Relaxed surfaces of ScH3 (Fm-3m)

Miller indices refer to the conventional cell with roughly a = 4.8 Å. A slab's termination, or an adsorbate's site, needn't be the most stable one. Unless it was free, the lattice is the bulk crystal's, which may come from another functional.

A (111) slab (36 H and 12 Sc atoms), relaxed in r2SCAN with the first 22 atoms held:
48
Lattice="3.3567 0 0 0 5.8139 0 0 0 31.3443" pbc="T T F"
H 1.678 0.969 12.246
H 0 3.876 12.246
H 0 0 12.931
H 1.678 2.907 12.931
H 0 1.938 13.617
H 1.678 4.845 13.617
Sc 1.678 0.969 14.302
Sc 0 3.876 14.302
H 0 0 14.987
H 1.678 2.907 14.987
H 0 1.938 15.672
H 1.678 4.845 15.672
H 1.678 0.969 16.357
H 0 3.876 16.357
Sc 0 0 17.042
Sc 1.678 2.907 17.042
H 0 1.938 17.728
H 1.678 4.845 17.728
H 1.678 0.969 18.413
H 0 3.876 18.413
H 0 0 19.098
H 1.678 2.907 19.098
H 0 1.892 7.574
H 1.678 4.979 7.559
H 0 3.888 8.299
Sc 0 0.02 8.619
H 1.678 1.002 8.634
Sc 1.678 2.924 8.631
H 0 1.947 9.568
H 1.678 4.898 9.563
H 0 3.845 10.539
H 1.678 2.715 10.738
H 0 0.097 10.752
Sc 1.678 4.814 11.541
Sc 0 2.01 11.563
Sc 0 1.969 19.803
Sc 1.678 4.773 19.781
H 1.678 0.872 20.592
H 0 4.068 20.607
H 1.678 2.938 20.805
H 0 1.885 21.781
H 1.678 4.836 21.776
Sc 1.678 0.949 22.725
Sc 0 3.859 22.713
H 0 5.781 22.711
H 1.678 2.895 23.045
H 0 1.804 23.785
H 1.678 4.891 23.771

A (111) slab (18 H and 6 Sc atoms), relaxed in r2SCAN with the first 10 atoms held:
24
Lattice="3.3567 0 0 -1.6783 2.907 0 0 0 30.6591" pbc="T T F"
H 1.678 0.969 12.246
H 0 0 12.931
H 0 1.938 13.617
Sc 1.678 0.969 14.302
H 0 0 14.987
H 0 1.938 15.672
H 1.678 0.969 16.357
Sc 0 0 17.042
H 0 1.938 17.728
H 1.678 0.969 18.413
H 0 1.938 7.428
H 1.678 0.969 8.258
Sc 0 0 8.495
H 0 1.938 9.434
H 1.678 0.969 10.537
H 0 0 10.716
Sc 0 1.938 11.417
H 0 0 19.199
Sc 0 1.938 19.725
H 1.678 0.969 20.518
H 0 0 21.513
H 0 1.938 22.166
Sc 1.678 0.969 22.517
H 0 0 23.536
